Relaxed structures: R-3m Sb2Te3(0001) on I-42d SiO2(110)

5 cells of Sb2Te3(0001) on 3 of SiO2(110), with [10-10] along [001]; the film is strained by −1.6% and −3.2% in the plane and +2.6% along its normal. The learned potential PET-MAD placed the film on the substrate, for up to three pairs of terminations. DFT then relaxed up to 6 Å on each side of the interface, with the rest of the substrate held and the rest of the film rigid, and the same atoms of each slab alone.

The interface (66 O, 30 Sb, 33 Si and 45 Te atoms), relaxed in r2SCAN+rVV10:
174
Lattice="-5.2997 5.0174 0 -4.4754 -10.0349 0 0 0 64" pbc="T T F"
O -3.749 -7.956 7.519
O -4.024 -2.938 7.519
O -4.299 2.079 7.519
Si -7.87 -2.54 8.374
Si -2.845 -2.54 8.374
Si -3.119 2.477 8.374
O -7.005 -6.091 8.653
O -7.28 -1.074 8.653
O -2.255 -1.074 8.653
O -7.041 -3.53 9.341
O -2.016 -3.53 9.341
O -2.291 1.488 9.341
Si -7.246 -5.047 9.864
Si -7.521 -0.03 9.864
Si -2.496 -0.03 9.864
O -8.75 -5.293 10.396
O -3.725 -5.293 10.396
O -4 -0.275 10.396
O -6.236 -5.298 11.091
O -6.51 -0.281 11.091
O -1.485 -0.281 11.091
Si -9.763 -5.018 11.617
Si -4.739 -5.018 11.617
Si -5.013 0 11.617
O -4.287 -8.507 12.105
O -4.562 -3.489 12.105
O -4.837 1.528 12.105
O -4.425 -6.001 12.856
O -4.7 -0.984 12.856
O -4.975 4.034 12.856
Si -4.613 -7.526 13.347
Si -4.888 -2.509 13.347
Si -5.162 2.509 13.347
O -6.125 -7.797 13.838
O -6.4 -2.779 13.838
O -1.375 -2.779 13.838
O -3.613 -7.797 14.584
O -3.888 -2.779 14.584
O -4.162 2.238 14.584
Si -7.4 -2.509 15.075
Si -2.375 -2.509 15.075
Si -2.65 2.509 15.075
O -6.938 -6.001 15.565
O -7.213 -0.984 15.565
O -2.188 -0.984 15.565
O -7.075 -3.492 16.311
O -2.05 -3.492 16.311
O -2.325 1.525 16.311
Si -7.263 -5.017 16.802
Si -2.238 -5.017 16.802
Si -2.513 0 16.802
O -8.775 -5.288 17.293
O -3.75 -5.288 17.293
O -4.025 -0.271 17.293
O -6.263 -5.288 18.038
O -6.537 -0.271 18.038
O -1.512 -0.271 18.038
Si -4.75 -5.017 18.529
Si -5.025 0 18.529
Si 0 0 18.529
O -4.288 -8.51 19.02
O -4.563 -3.492 19.02
O -4.837 1.525 19.02
O -4.425 -6.001 19.766
O -4.7 -0.984 19.766
O -4.975 4.034 19.766
Si -4.613 -7.526 20.257
Si -4.888 -2.509 20.257
Si -5.162 2.509 20.257
O -6.411 -2.799 20.683
O -1.384 -2.767 20.732
O -6.112 -7.802 20.804
O -3.61 -7.847 21.479
O -3.892 -2.755 21.504
O -4.162 2.273 21.499
Si -7.396 -2.527 21.927
Si -2.367 -2.513 21.987
Si -2.654 2.48 22.04
O -7.251 -0.98 22.351
O -2.136 -1.017 22.542
O -6.873 -6.059 22.598
O -6.982 -3.483 23.151
O -2.023 -3.527 23.187
O -2.45 1.447 23.26
Si -7.534 -0.04 23.625
Si -7.166 -4.969 23.746
Si -2.467 -0.069 23.805
O -3.728 -5.316 24.177
O -8.676 -5.188 24.273
O -3.894 -0.528 24.415
O -6.495 -0.396 24.799
O -6.169 -5.083 25.018
O -1.35 -0.182 24.982
Si -4.431 -9.404 25.204
Si -4.639 -4.674 25.344
O -4.409 -7.879 25.409
Si -5.056 -0.076 25.441
O -4.253 -3.227 25.787
O -4.85 1.313 26.126
Te -5.471 -1.794 27.418
Te -1.511 -2.73 27.521
Te -8.531 -4.901 27.611
Te -4.304 -5.914 27.675
Te -2.67 1.295 27.691
Sb -7.177 -0.092 29.13
Sb -3.254 -1.139 29.244
Sb -4.56 2.821 29.329
Sb -4.894 -8.348 29.436
Sb -5.95 -4.241 29.652
Te -6.648 -6.457 31.367
Te -3.786 -3.456 31.396
Te -0.991 -0.443 31.434
Te -7.826 -2.435 31.529
Te -5.046 0.592 31.492
Sb -4.324 -5.795 33.468
Sb -8.399 -4.791 33.468
Sb -1.474 -2.784 33.468
Sb -5.548 -1.781 33.468
Sb -2.698 1.23 33.468
Te -4.865 -8.142 35.213
Te -6.09 -4.128 35.213
Te -3.24 -1.117 35.213
Te -7.315 -0.114 35.213
Te -4.465 2.897 35.213
Te -6.65 -6.449 38.323
Te -3.8 -3.438 38.323
Te -7.875 -2.435 38.323
Te -0.95 -0.428 38.323
Te -5.025 0.575 38.323
Sb -4.335 -5.789 40.064
Sb -8.41 -4.786 40.064
Sb -1.485 -2.779 40.064
Sb -5.56 -1.775 40.064
Sb -2.71 1.235 40.064
Te -4.873 -8.133 42.091
Te -6.098 -4.119 42.091
Te -3.248 -1.108 42.091
Te -7.323 -0.105 42.091
Te -4.473 2.906 42.091
Sb -6.632 -6.464 44.118
Sb -3.782 -3.453 44.118
Sb -7.857 -2.45 44.118
Sb -0.932 -0.443 44.118
Sb -5.007 0.561 44.118
Te -4.323 -5.8 45.864
Te -8.398 -4.797 45.864
Te -1.473 -2.79 45.864
Te -5.548 -1.786 45.864
Te -2.698 1.224 45.864
Te -4.883 -8.121 48.974
Te -6.108 -4.107 48.974
Te -3.258 -1.097 48.974
Te -7.333 -0.093 48.974
Te -4.483 2.917 48.974
Sb -6.643 -6.458 50.714
Sb -3.793 -3.448 50.714
Sb -7.868 -2.444 50.714
Sb -0.943 -0.437 50.714
Sb -5.018 0.566 50.714
Te -4.323 -5.796 52.732
Te -8.398 -4.793 52.732
Te -1.473 -2.786 52.732
Te -5.548 -1.782 52.732
Te -2.697 1.228 52.732
Sb -4.847 -8.148 54.754
Sb -6.072 -4.134 54.754
Sb -3.222 -1.124 54.754
Sb -7.297 -0.12 54.754
Sb -4.447 2.89 54.754
Te -6.609 -6.484 56.49
Te -3.759 -3.474 56.49
Te -7.834 -2.47 56.49
Te -0.909 -0.464 56.49
Te -4.984 0.54 56.49

The strained slab of R-3m Sb2Te3(0001) alone (30 Sb and 45 Te atoms), relaxed in r2SCAN+rVV10:
75
Lattice="-5.2997 5.0174 0 -4.4754 -10.0349 0 0 0 43.2" pbc="T T F"
Te -4.336 -5.794 7.203
Te -8.411 -4.791 7.203
Te -1.486 -2.784 7.203
Te -5.561 -1.78 7.203
Te -2.711 1.23 7.203
Sb -4.865 -8.141 8.938
Sb -6.09 -4.127 8.938
Sb -3.24 -1.117 8.938
Sb -7.315 -0.113 8.938
Sb -4.465 2.897 8.938
Te -6.623 -6.48 10.957
Te -3.773 -3.469 10.957
Te -7.848 -2.466 10.957
Te -0.923 -0.459 10.957
Te -4.997 0.544 10.957
Sb -4.299 -5.823 12.975
Sb -8.374 -4.819 12.975
Sb -1.449 -2.812 12.975
Sb -5.524 -1.809 12.975
Sb -2.674 1.202 12.975
Te -4.841 -8.169 14.72
Te -6.066 -4.156 14.72
Te -3.216 -1.145 14.72
Te -7.29 -0.142 14.72
Te -4.44 2.869 14.72
Te -6.626 -6.477 17.831
Te -3.776 -3.466 17.831
Te -7.851 -2.463 17.831
Te -0.926 -0.456 17.831
Te -5 0.548 17.831
Sb -4.311 -5.817 19.571
Sb -8.386 -4.814 19.571
Sb -1.461 -2.807 19.571
Sb -5.536 -1.803 19.571
Sb -2.685 1.207 19.571
Te -4.849 -8.161 21.598
Te -6.074 -4.147 21.598
Te -3.224 -1.136 21.598
Te -7.298 -0.133 21.598
Te -4.448 2.878 21.598
Sb -6.608 -6.492 23.626
Sb -3.757 -3.481 23.626
Sb -7.832 -2.478 23.626
Sb -0.907 -0.471 23.626
Sb -4.982 0.533 23.626
Te -4.299 -5.828 25.371
Te -8.374 -4.825 25.371
Te -1.449 -2.818 25.371
Te -5.524 -1.814 25.371
Te -2.674 1.196 25.371
Te -4.859 -8.149 28.482
Te -6.084 -4.135 28.482
Te -3.234 -1.125 28.482
Te -7.309 -0.121 28.482
Te -4.459 2.889 28.482
Sb -6.619 -6.486 30.222
Sb -3.769 -3.476 30.222
Sb -7.844 -2.472 30.222
Sb -0.919 -0.465 30.222
Sb -4.994 0.538 30.222
Te -4.298 -5.824 32.239
Te -8.373 -4.821 32.239
Te -1.448 -2.814 32.239
Te -5.523 -1.81 32.239
Te -2.673 1.2 32.239
Sb -4.823 -8.176 34.261
Sb -6.048 -4.162 34.261
Sb -3.197 -1.151 34.261
Sb -7.272 -0.148 34.261
Sb -4.422 2.862 34.261
Te -6.585 -6.512 35.997
Te -3.735 -3.502 35.997
Te -7.81 -2.498 35.997
Te -0.885 -0.491 35.997
Te -4.96 0.512 35.997
